Relaxed surfaces of YFe4P2 (P42/mnm)

Miller indices refer to the conventional cell with roughly a = 7.0 Å, c = 3.6 Å. A slab's termination, or an adsorbate's site, needn't be the most stable one. Unless it was free, the lattice is the bulk crystal's, which may come from another functional.

A (110) slab (16 Fe, 8 P and 4 Y atoms, net moment 23.2 μB), relaxed in RPBE with the first 14 atoms held:
28
Lattice="3.6968 0 0 0 10.0667 0 0 0 24.0796" pbc="T T F"
Y 1.848 0 6.541
P 1.848 2.86 6.501
Y 0 5.033 6.453
P 1.848 7.207 6.501
Fe 0 2.148 7.673
Fe 0 7.919 7.673
P 0 0 8.585
Fe 1.848 3.694 8.645
Fe 1.848 6.373 8.645
P 0 5.033 9.248
Fe 1.848 1.287 9.276
Fe 1.848 8.78 9.276
Fe 0 2.876 10.146
Fe 0 7.191 10.146
P 1.848 2.181 11.431
Y 1.848 5.033 11.45
P 1.848 7.885 11.431
Y 0 0 11.5
Fe 0 2.921 12.7
Fe 0 7.145 12.7
Fe 1.848 1.252 13.63
Fe 1.848 8.815 13.63
P 0 5.033 13.839
Fe 1.848 3.729 14.217
Fe 1.848 6.338 14.217
P 0 0 14.475
Fe 0 2.261 14.994
Fe 0 7.806 14.994

A (110) slab (16 Fe, 8 P and 4 Y atoms, net moment 23.1 μB), relaxed in RPBE with the first 14 atoms held:
28
Lattice="3.6968 0 0 0 10.0667 0 0 0 24.0796" pbc="T T F"
Fe 0 2.245 6.573
Fe 0 7.821 6.573
P 0 0 7.147
Fe 1.848 3.724 7.357
Fe 1.848 6.343 7.357
P 0 5.033 7.766
Fe 1.848 1.246 7.963
Fe 1.848 8.821 7.963
Fe 0 2.876 8.859
Fe 0 7.191 8.859
Y 0 0 10.146
P 1.848 2.185 10.146
Y 1.848 5.033 10.146
P 1.848 7.881 10.146
Fe 0 2.86 11.47
Fe 0 7.206 11.47
Fe 1.848 1.311 12.317
P 0 5.033 12.322
Fe 1.848 8.756 12.317
P 0 0 12.97
Fe 1.848 3.698 12.953
Fe 1.848 6.368 12.953
Fe 0 2.15 13.917
Fe 0 7.916 13.917
Y 1.848 0 15.028
P 1.848 2.86 15.098
Y 0 5.033 15.134
P 1.848 7.207 15.098

A (110) slab with CO2H added as an adsorbate (1 C, 32 Fe, 1 H, 2 O, 16 P and 8 Y atoms, net moment 48.5 μB), relaxed in RPBE with the first 28 atoms held:
60
Lattice="7.3937 0 0 0 10.0667 0 0 0 24.0796" pbc="T T F"
Y 1.848 0 6.541
Y 5.545 0 6.541
P 1.848 2.86 6.501
P 5.545 2.86 6.501
Y 0 5.033 6.453
Y 3.697 5.033 6.453
P 1.848 7.207 6.501
P 5.545 7.207 6.501
Fe 0 2.148 7.673
Fe 3.697 2.148 7.673
Fe 0 7.919 7.673
Fe 3.697 7.919 7.673
P 0 0 8.585
P 3.697 0 8.585
Fe 1.848 3.694 8.645
Fe 5.545 3.694 8.645
Fe 1.848 6.373 8.645
Fe 5.545 6.373 8.645
P 0 5.033 9.248
P 3.697 5.033 9.248
Fe 1.848 1.287 9.276
Fe 5.545 1.287 9.276
Fe 1.848 8.78 9.276
Fe 5.545 8.78 9.276
Fe 0 2.876 10.146
Fe 3.697 2.876 10.146
Fe 0 7.191 10.146
Fe 3.697 7.191 10.146
P 1.866 2.172 11.41
P 5.529 2.173 11.378
P 1.838 7.899 11.402
P 5.556 7.904 11.407
Y 0.007 0.014 11.481
Y 1.851 5.026 11.534
Y 5.545 5.036 11.533
Y 3.695 10.056 11.483
Fe 3.694 7.225 12.623
Fe 7.377 2.807 12.652
Fe 0.002 7.178 12.719
Fe 3.718 2.895 12.759
Fe 5.46 1.276 13.591
Fe 1.756 8.807 13.643
Fe 5.642 8.807 13.649
Fe 1.938 1.303 13.68
P 0.019 4.643 14.022
P 3.689 5.404 14.02
Fe 1.549 6.331 14.326
Fe 5.849 6.358 14.332
Fe 2.145 3.662 14.388
Fe 5.265 3.768 14.37
P 3.679 9.956 14.432
P 0.012 0.2 14.452
Fe 3.689 7.699 14.902
Fe 7.258 2.417 15.007
Fe 0.022 8.055 15.219
Fe 3.845 2.029 15.353
C 6.212 2.637 16.7
O 5.002 2.316 16.943
H 0.36 3.369 17.538
O 6.837 3.156 17.799

A (110) slab with CO2H added as an adsorbate (1 C, 32 Fe, 1 H, 2 O, 16 P and 8 Y atoms, net moment 45.2 μB), relaxed in RPBE with the first 28 atoms held:
60
Lattice="7.3937 0 0 0 10.0667 0 0 0 24.0796" pbc="T T F"
Y 1.848 0 6.541
Y 5.545 0 6.541
P 1.848 2.86 6.501
P 5.545 2.86 6.501
Y 0 5.033 6.453
Y 3.697 5.033 6.453
P 1.848 7.207 6.501
P 5.545 7.207 6.501
Fe 0 2.148 7.673
Fe 3.697 2.148 7.673
Fe 0 7.919 7.673
Fe 3.697 7.919 7.673
P 0 0 8.585
P 3.697 0 8.585
Fe 1.848 3.694 8.645
Fe 5.545 3.694 8.645
Fe 1.848 6.373 8.645
Fe 5.545 6.373 8.645
P 0 5.033 9.248
P 3.697 5.033 9.248
Fe 1.848 1.287 9.276
Fe 5.545 1.287 9.276
Fe 1.848 8.78 9.276
Fe 5.545 8.78 9.276
Fe 0 2.876 10.146
Fe 3.697 2.876 10.146
Fe 0 7.191 10.146
Fe 3.697 7.191 10.146
P 1.84 2.176 11.41
P 5.552 2.186 11.446
Y 5.547 5.027 11.443
P 1.848 7.886 11.441
P 5.543 7.881 11.429
Y 3.696 0.002 11.493
Y 1.849 5.027 11.462
Y 7.391 10.064 11.488
Fe 0.036 2.909 12.718
Fe 3.66 2.894 12.661
Fe 3.699 7.136 12.728
Fe 7.388 7.151 12.711
Fe 1.815 1.306 13.622
Fe 5.56 1.274 13.614
Fe 1.856 8.85 13.639
Fe 5.531 8.838 13.613
P 3.685 4.933 13.813
P 0.016 5.041 13.782
Fe 5.592 3.692 14.161
Fe 5.505 6.318 14.214
Fe 1.883 6.399 14.262
P 3.701 0.095 14.446
P 7.37 0.07 14.434
Fe 1.822 3.817 14.394
Fe 3.665 2.336 14.956
Fe 3.72 7.91 15.022
Fe 7.37 7.875 14.961
Fe 0.031 2.303 15.146
C 1.67 3.786 16.292
H 3.127 4.92 16.689
O 0.713 3.127 16.826
O 2.461 4.425 17.206

A (110) slab (32 Fe, 16 P and 8 Y atoms, net moment 48.7 μB), relaxed in RPBE with the first 28 atoms held:
56
Lattice="7.3937 0 0 0 10.0667 0 0 0 24.0796" pbc="T T F"
Y 1.848 0 6.541
Y 5.545 0 6.541
P 1.848 2.86 6.501
P 5.545 2.86 6.501
Y 0 5.033 6.453
Y 3.697 5.033 6.453
P 1.848 7.207 6.501
P 5.545 7.207 6.501
Fe 0 2.148 7.673
Fe 3.697 2.148 7.673
Fe 0 7.919 7.673
Fe 3.697 7.919 7.673
P 0 0 8.585
P 3.697 0 8.585
Fe 1.848 3.694 8.645
Fe 5.545 3.694 8.645
Fe 1.848 6.373 8.645
Fe 5.545 6.373 8.645
P 0 5.033 9.248
P 3.697 5.033 9.248
Fe 1.848 1.287 9.276
Fe 5.545 1.287 9.276
Fe 1.848 8.78 9.276
Fe 5.545 8.78 9.276
Fe 0 2.876 10.146
Fe 3.697 2.876 10.146
Fe 0 7.191 10.146
Fe 3.697 7.191 10.146
P 1.84 2.167 11.405
P 5.554 2.167 11.405
P 1.857 7.9 11.405
P 5.537 7.9 11.405
Y 3.697 0.012 11.495
Y 1.848 5.033 11.523
Y 5.546 5.033 11.523
Y 0 10.055 11.495
Fe 3.697 2.84 12.629
Fe 0 7.225 12.628
Fe 0 2.892 12.721
Fe 3.697 7.174 12.721
Fe 1.765 1.271 13.65
Fe 5.629 1.271 13.651
Fe 1.932 8.794 13.65
Fe 5.462 8.794 13.65
P 3.697 4.644 14.056
P 0 5.42 14.052
Fe 1.55 3.728 14.327
Fe 5.844 3.727 14.327
Fe 2.147 6.337 14.327
Fe 5.246 6.337 14.327
P 3.697 0.135 14.479
P 0 9.93 14.479
Fe 3.697 2.383 14.912
Fe 0 7.682 14.911
Fe 0.001 2.054 15.234
Fe 3.697 8.01 15.234

A (110) slab with CO2H added as an adsorbate (1 C, 32 Fe, 1 H, 2 O, 16 P and 8 Y atoms, net moment 45.5 μB), relaxed in RPBE with the first 28 atoms held:
60
Lattice="7.3937 0 0 0 10.0667 0 0 0 24.0796" pbc="T T F"
Fe 0 2.245 6.573
Fe 3.697 2.245 6.573
Fe 0 7.821 6.573
Fe 3.697 7.821 6.573
P 0 0 7.147
P 3.697 0 7.147
Fe 1.848 3.724 7.357
Fe 5.545 3.724 7.357
Fe 1.848 6.343 7.357
Fe 5.545 6.343 7.357
P 0 5.033 7.766
P 3.697 5.033 7.766
Fe 1.848 1.246 7.963
Fe 5.545 1.246 7.963
Fe 1.848 8.821 7.963
Fe 5.545 8.821 7.963
Fe 0 2.876 8.859
Fe 3.697 2.876 8.859
Fe 0 7.191 8.859
Fe 3.697 7.191 8.859
Y 0 0 10.146
Y 3.697 0 10.146
P 1.848 2.185 10.146
P 5.545 2.185 10.146
Y 1.848 5.033 10.146
Y 5.545 5.033 10.146
P 1.848 7.881 10.146
P 5.545 7.881 10.146
Fe 0 2.863 11.454
Fe 3.697 2.861 11.458
Fe 0 7.204 11.454
Fe 3.697 7.206 11.458
Fe 1.849 1.299 12.315
Fe 5.544 1.299 12.315
P 0 5.033 12.309
P 3.697 5.033 12.308
Fe 1.849 8.768 12.315
Fe 5.544 8.767 12.315
Fe 1.85 3.695 12.914
Fe 5.544 3.695 12.914
Fe 1.85 6.371 12.914
Fe 5.544 6.371 12.914
P 0 0 13.009
P 3.697 0 13.019
Fe 0 2.164 13.875
Fe 3.697 2.152 13.891
Fe 0 7.902 13.875
Fe 3.697 7.915 13.891
P 1.849 2.873 15.038
P 5.545 2.873 15.038
P 1.849 7.193 15.038
P 5.545 7.193 15.038
Y 0 5.033 15.114
Y 3.697 5.033 15.117
Y 1.813 -0.001 15.188
Y 5.579 -0.001 15.188
O 1.121 -0.001 17.388
O 6.253 10.065 17.397
C 7.386 0 17.969
H 7.391 0.002 19.078

A (211) slab (40 Fe, 20 P and 10 Y atoms, net moment 104 μB), relaxed in r2SCAN:
70
Lattice="8.1795 0 0 -3.1758 9.7869 0 0 0 26.5918" pbc="T T F"
P 4.263 1.629 7.703
Fe 2.365 9.462 7.832
P 0.253 1.241 8.07
Fe 3.503 7.207 8.108
Fe 2.202 2.591 8.306
P 1.317 7.435 8.416
Y -0.755 9.268 8.38
Y 4.992 4.258 8.468
Fe -0.047 3.495 8.637
Fe 1.865 5.179 8.645
Fe -0.49 6.07 8.83
P 5.617 7.029 8.946
Fe 6.335 1.575 9.046
Fe 4.468 9.107 9.275
Fe 3.967 1.627 10.073
P 2.809 3.717 10.24
Fe 2.076 9.143 10.184
P 6.827 3.31 10.541
Fe 0.663 4.633 10.705
Fe 0.439 7.209 10.769
Y 0.903 1.514 10.895
Fe -1.733 5.617 10.86
Y 3.457 6.437 10.91
Fe -2.009 8.142 11.052
P -0.057 9.491 11.19
Fe 4.748 3.656 11.525
P 4.05 9.14 11.592
Fe 6.036 1.402 11.691
Fe 2.363 3.796 12.549
Fe 3.649 1.52 12.629
P 1.221 5.86 12.599
P 5.303 5.47 12.929
Fe -0.902 6.79 13.006
Y -0.674 3.662 13.296
Fe 4.89 7.763 13.332
Y 1.828 8.556 13.296
Fe -1.234 9.348 13.26
Fe 7.733 0.535 13.585
P 1.529 1.855 13.662
P 5.61 1.465 13.993
Fe 4.469 3.529 14.043
Fe 3.182 5.804 13.963
Fe 0.796 5.923 14.9
P -0.394 7.972 15
Fe 2.083 3.669 15.067
P 3.712 7.621 15.402
Fe -2.515 8.97 15.54
Y 3.374 0.888 15.682
Fe 0.385 1.708 15.732
Y 5.928 5.81 15.697
Fe 6.393 0.116 15.823
Fe 6.168 2.692 15.887
P 0.004 4.014 16.051
P 4.023 3.608 16.352
Fe 1.579 7.968 16.408
Fe 2.864 5.697 16.518
Fe -0.812 8.004 17.316
Fe 0.497 5.75 17.546
P 1.214 0.296 17.646
Fe 7.321 1.255 17.762
Fe 4.967 2.146 17.947
Fe 6.879 3.83 17.954
Y 1.84 3.067 18.124
Y 4.41 7.843 18.212
P 2.339 9.677 18.176
Fe 4.63 4.734 18.286
Fe 3.329 0.118 18.484
P -1.601 6.084 18.522
Fe 1.291 7.649 18.76
P 2.568 5.696 18.889

A (221) slab (40 Fe, 20 P and 10 Y atoms, net moment 105.1 μB), relaxed in r2SCAN with the first 26 atoms held:
70
Lattice="10.3842 0 0 5.1921 8.8832 0 0 0 25.536" pbc="T T F"
Fe 2.983 2.142 10.843
Fe 7.401 2.142 10.843
Y 5.192 4.386 10.81
P 8.153 4.386 10.81
P 12.615 4.386 10.81
Fe 9.046 8.602 11.123
Fe 11.723 8.602 11.123
P 5.192 1.62 11.567
Y 10.384 5.848 11.863
P 10.384 1.194 12.159
Fe 9.046 3.095 12.602
Fe 11.723 3.095 12.602
Fe 2.209 0.672 12.883
Fe 8.175 0.672 12.883
Fe 2.983 5.066 12.949
Fe 7.401 5.066 12.949
Y 5.192 7.311 12.916
P 8.153 7.311 12.916
P 12.615 7.311 12.916
Fe 3.853 2.643 13.23
Fe 6.531 2.643 13.23
P 5.192 4.544 13.673
Y 10.384 8.773 13.969
P 10.384 4.118 14.266
Fe 9.046 6.019 14.709
Fe 11.723 6.019 14.709
Y 5.192 8.778 7.815
P 5.192 4.233 7.89
P 2.212 1.528 8.543
P 8.172 1.528 8.543
Fe 3.876 6.057 8.571
Fe 6.508 6.057 8.571
Y 5.192 1.537 8.681
Fe 3.001 3.766 8.704
Fe 7.384 3.766 8.704
Fe 8.092 8.192 8.923
Fe 12.676 8.192 8.923
Fe 8.99 5.816 9.134
Fe 11.778 5.816 9.134
P 10.384 7.664 9.168
Y 10.384 2.964 9.736
P 5.192 7.215 10.11
Fe 1.326 0.247 10.488
Fe 9.058 0.247 10.488
Fe 7.377 6.634 10.828
Fe 13.391 6.634 10.828
P 2.987 1.358 14.996
P 7.397 1.358 14.996
Y 10.384 1.361 14.993
Fe 2.205 3.592 14.995
Fe 8.179 3.592 14.995
Fe 7.376 7.993 15.008
Fe 13.392 7.993 15.008
Fe 3.862 5.502 15.377
Fe 6.522 5.502 15.377
P 5.192 7.394 15.769
Y 5.192 2.84 16.179
P 10.384 6.973 16.673
Fe 8.996 8.815 16.688
Fe 11.772 8.815 16.688
Fe 8.131 6.421 16.913
Fe 12.637 6.421 16.913
Fe 2.171 1.969 17.078
Fe 8.213 1.969 17.078
P 2.891 4.195 17.202
P 7.494 4.195 17.202
Y 10.384 4.199 17.173
Fe 6.564 8.578 17.245
Fe 14.205 8.578 17.245
P 10.384 1.491 17.923

A (101) slab (32 Fe, 16 P and 8 Y atoms, net moment 84.8 μB), relaxed in r2SCAN with the first 20 atoms held:
56
Lattice="7.3427 0 0 0 8.1795 0 0 0 27.8172" pbc="T T F"
Y 0 3.176 11.808
Y 3.671 7.266 11.808
Fe 4.287 2.132 12.32
Fe 6.727 6.222 12.32
P 2.094 1.296 12.73
P 1.578 5.386 12.73
Fe 6.18 0.433 13.154
Fe 4.834 4.522 13.154
Fe 2.509 3.417 13.697
Fe 1.163 7.507 13.697
P 5.765 2.554 14.121
P 5.249 6.643 14.121
Fe 0.616 1.718 14.531
Fe 3.056 5.807 14.531
Y 3.671 0.674 15.043
Y 0 4.764 15.043
Fe 4.287 3.72 15.555
Fe 6.727 7.81 15.555
P 2.094 2.884 15.966
P 1.578 6.974 15.966
P 5.277 3.436 7.708
P 5.737 7.526 7.708
Fe 3.229 2.642 8.384
Fe 0.443 6.732 8.384
Y 7.261 1.601 8.543
Y 3.753 5.691 8.543
Fe 4.325 0.566 9.107
Fe 6.689 4.656 9.107
P 1.508 3.867 9.34
P 2.163 7.956 9.34
Fe 4.909 2.963 10.02
Fe 6.105 7.053 10.02
Fe 2.474 1.83 10.489
Fe 1.197 5.919 10.489
P 5.803 0.992 10.92
P 5.211 5.082 10.92
Fe 0.653 0.1 11.211
Fe 3.018 4.19 11.211
Fe 6.144 2.036 16.406
Fe 4.87 6.126 16.406
Fe 1.154 0.925 16.991
Fe 2.518 5.014 16.991
P 5.24 0.065 17.314
P 5.774 4.155 17.314
Fe 0.615 3.312 17.695
Fe 3.057 7.401 17.695
Y 3.647 2.203 18.31
Y 0.024 6.293 18.31
Fe 6.712 1.103 18.716
Fe 4.302 5.193 18.716
P 1.558 0.314 19.331
P 2.113 4.404 19.331
Fe 6.187 3.359 19.458
Fe 4.827 7.449 19.458
Fe 1.041 2.463 19.865
Fe 2.63 6.553 19.865

A (201) slab (40 Fe, 20 P and 10 Y atoms, net moment 105.1 μB), relaxed in r2SCAN:
70
Lattice="7.3427 0 0 0 10.2893 0 0 0 27.8165" pbc="T T F"
Fe 6.338 0.476 7.85
P 5.745 2.747 7.902
Fe 6.755 8.207 7.928
Y 0.019 5.061 8.187
P 1.562 7.416 8.242
Fe 1.097 9.721 8.641
Fe 0.535 2.052 8.854
Fe 4.339 4.331 9.002
P 5.053 9.167 9.009
Fe 4.884 6.844 9.145
Y 3.649 1.239 9.357
P 2.141 3.63 9.433
Fe 2.546 5.929 9.831
Fe 3.006 8.414 9.789
Fe 6.698 0.263 10.241
Fe 6.125 2.878 10.303
P 5.825 5.211 10.559
Y 0.051 7.575 10.746
P 1.621 10.006 10.885
Fe 1.19 2.031 11.147
Fe 0.662 4.511 11.131
Fe 4.808 9.227 11.438
Fe 4.287 6.725 11.522
P 5.227 1.277 11.793
Y 3.662 3.705 11.976
P 2.1 6.091 12.181
Fe 2.521 8.423 12.426
Fe 3.068 0.657 12.457
Fe 6.718 2.85 12.778
Fe 6.195 5.4 12.87
P 5.735 7.721 13.078
Y 7.328 10.102 13.25
P 1.58 2.202 13.445
Fe 1.157 4.51 13.691
Fe 0.597 7.054 13.73
Fe 4.828 1.516 14.126
Fe 4.269 9.261 14.086
P 5.251 3.823 14.371
Y 3.657 6.212 14.566
P 2.064 8.594 14.739
Fe 2.524 0.626 14.946
Fe 3.047 3.176 15.039
Fe 6.739 5.368 15.359
Fe 6.192 7.891 15.391
P 5.771 10.224 15.635
Y 7.333 2.32 15.841
P 1.555 4.748 16.024
Fe 0.615 9.59 16.295
Fe 1.137 7.087 16.378
Fe 4.333 1.515 16.686
Fe 4.861 3.994 16.669
P 5.292 6.309 16.932
Y 3.722 8.74 17.071
P 2.154 0.814 17.257
Fe 2.454 3.148 17.514
Fe 3.026 5.763 17.575
Fe 6.218 0.096 17.985
Fe 6.677 7.901 18.027
P 5.813 2.396 18.383
Y 7.321 4.786 18.459
Fe 1.212 9.471 18.671
Fe 0.668 1.694 18.815
P 1.382 7.148 18.808
Fe 4.206 3.973 18.963
Fe 4.768 6.594 19.175
Y 3.691 0.964 19.63
P 5.233 8.899 19.574
P 2.074 3.279 19.915
Fe 3.084 8.107 19.889
Fe 2.667 5.549 19.967
